Relaxed surfaces of HgCdTeSe (I212121)

Miller indices refer to the conventional cell with roughly a = 6.3 Å, b = 6.3 Å, c = 12.6 Å. A slab's termination, or an adsorbate's site, needn't be the most stable one. Unless it was free, the lattice is the bulk crystal's, which may come from another functional.

A (001) slab (4 Cd, 4 Hg, 4 Se and 4 Te atoms), relaxed in r2SCAN+rVV10 with the first 8 atoms held:
16
Lattice="6.3226 0 0 0 6.3305 0 0 0 25.4156" pbc="T T F"
Te 0 1.583 10.313
Se 3.161 4.748 10.342
Hg 4.647 0 11.919
Hg 1.675 3.165 11.919
Se 3.161 1.583 13.497
Te 0 4.748 13.525
Cd 1.581 0.163 15.072
Cd 4.742 3.002 15.072
Te 3.161 1.583 7.175
Se 0 4.748 7.239
Cd 4.728 3.33 8.685
Cd 1.594 6.166 8.685
Se 0 1.583 16.675
Te 3.161 4.748 16.659
Hg 0.874 3.75 17.994
Hg 5.448 5.746 17.994

A (110) slab (6 Cd, 6 Hg, 6 Se and 6 Te atoms), relaxed in r2SCAN+rVV10 with the first 8 atoms held:
24
Lattice="7.7321 0 0 -2.5556 7.2975 0 0 0 25.7461" pbc="T T F"
Te 3.209 1.849 11.731
Hg 5.852 2.799 11.664
Se -1.912 5.482 11.731
Hg 0.63 6.339 11.798
Cd 4.47 6.302 13.852
Te -0.608 1.818 13.967
Se 1.957 5.483 13.967
Cd 2.015 2.841 14.083
Te 5.695 5.541 7.008
Se 3.186 1.88 7.109
Hg 0.327 6.697 7.807
Hg 5.444 2.935 7.885
Cd 1.929 2.613 9.294
Se -0.584 1.783 9.523
Cd 4.689 6.408 9.492
Te 2.033 5.418 9.554
Te -1.858 5.453 16.13
Se 3.281 1.804 16.182
Hg 0.844 6.363 16.277
Hg 5.856 2.634 16.397
Cd 1.602 2.908 17.836
Cd 4.213 6.727 17.923
Se -0.662 1.898 18.624
Te 1.853 5.535 18.735

A (102) slab (10 Cd, 10 Hg, 10 Se and 10 Te atoms), relaxed in r2SCAN+rVV10:
40
Lattice="6.3305 0 0 0 17.8603 0 0 0 23.4439" pbc="T T F"
Te 4.759 7.845 6.906
Te 4.742 12.316 6.965
Se 4.732 16.74 7.119
Se 4.643 3.29 7.188
Cd 5.873 1.103 7.805
Hg 5.915 5.476 7.757
Cd 6.099 10.075 7.872
Hg 6.008 14.588 7.885
Hg 3.31 7.924 9.27
Cd 3.144 12.309 9.277
Hg 3.454 16.683 9.42
Te 1.725 1.096 9.496
Cd 3.416 3.359 9.52
Te 1.7 5.605 9.53
Se 1.739 14.555 9.498
Se 1.718 10.08 9.563
Se 4.78 7.808 11.627
Te 4.845 12.331 11.589
Hg 0.042 1.242 11.723
Cd 6.259 5.596 11.722
Hg 0.042 9.949 11.721
Cd 0.316 14.526 11.722
Se 4.78 3.383 11.817
Te 4.845 16.72 11.855
Se 1.718 1.111 13.881
Te 1.7 5.586 13.914
Cd 3.416 7.832 13.924
Te 1.725 10.095 13.948
Se 1.739 14.496 13.946
Hg 3.454 12.369 14.024
Hg 3.31 3.267 14.174
Cd 3.144 16.742 14.167
Cd 6.099 1.116 15.572
Cd 5.873 10.088 15.639
Hg 6.008 14.463 15.559
Hg 5.915 5.715 15.687
Se 4.643 7.902 16.256
Se 4.732 12.312 16.324
Te 4.759 3.346 16.538
Te 4.742 16.735 16.479

A (012) slab (10 Cd, 10 Hg, 10 Se and 10 Te atoms), relaxed in r2SCAN+rVV10:
40
Lattice="6.3226 0 0 0 17.8715 0 0 0 23.5458" pbc="T T F"
Te 0.047 6.629 6.963
Te 6.25 11.146 7.02
Se 6.285 2.262 7.21
Se 6.245 15.659 7.174
Cd 1.168 13.486 7.816
Hg 1.073 0.009 7.869
Hg 1.333 8.93 7.864
Cd 1.299 4.351 7.952
Hg 4.923 6.661 9.323
Cd 4.834 2.325 9.402
Cd 4.87 11.013 9.467
Hg 5.026 15.629 9.522
Se 3.305 4.482 9.579
Se 3.31 8.859 9.571
Te 3.298 13.369 9.557
Te 3.272 17.856 9.557
Cd 1.697 9.014 11.676
Se 0.068 11.124 11.691
Te 0.064 2.17 11.791
Hg 1.749 4.434 11.773
Te 0.064 6.698 11.755
Hg 1.56 13.37 11.773
Se 0.068 15.615 11.855
Cd 1.697 17.726 11.87
Se 3.31 0.009 13.974
Se 3.305 4.386 13.967
Te 3.272 8.883 13.989
Hg 5.026 11.111 14.024
Te 3.298 13.37 13.988
Cd 4.834 6.543 14.144
Cd 4.87 15.726 14.079
Hg 4.923 2.207 14.222
Cd 1.299 4.517 15.594
Hg 1.073 8.859 15.677
Cd 1.168 13.253 15.729
Hg 1.333 17.81 15.682
Se 6.285 6.606 16.336
Se 6.245 11.081 16.372
Te 6.25 15.594 16.526
Te 0.047 2.239 16.583
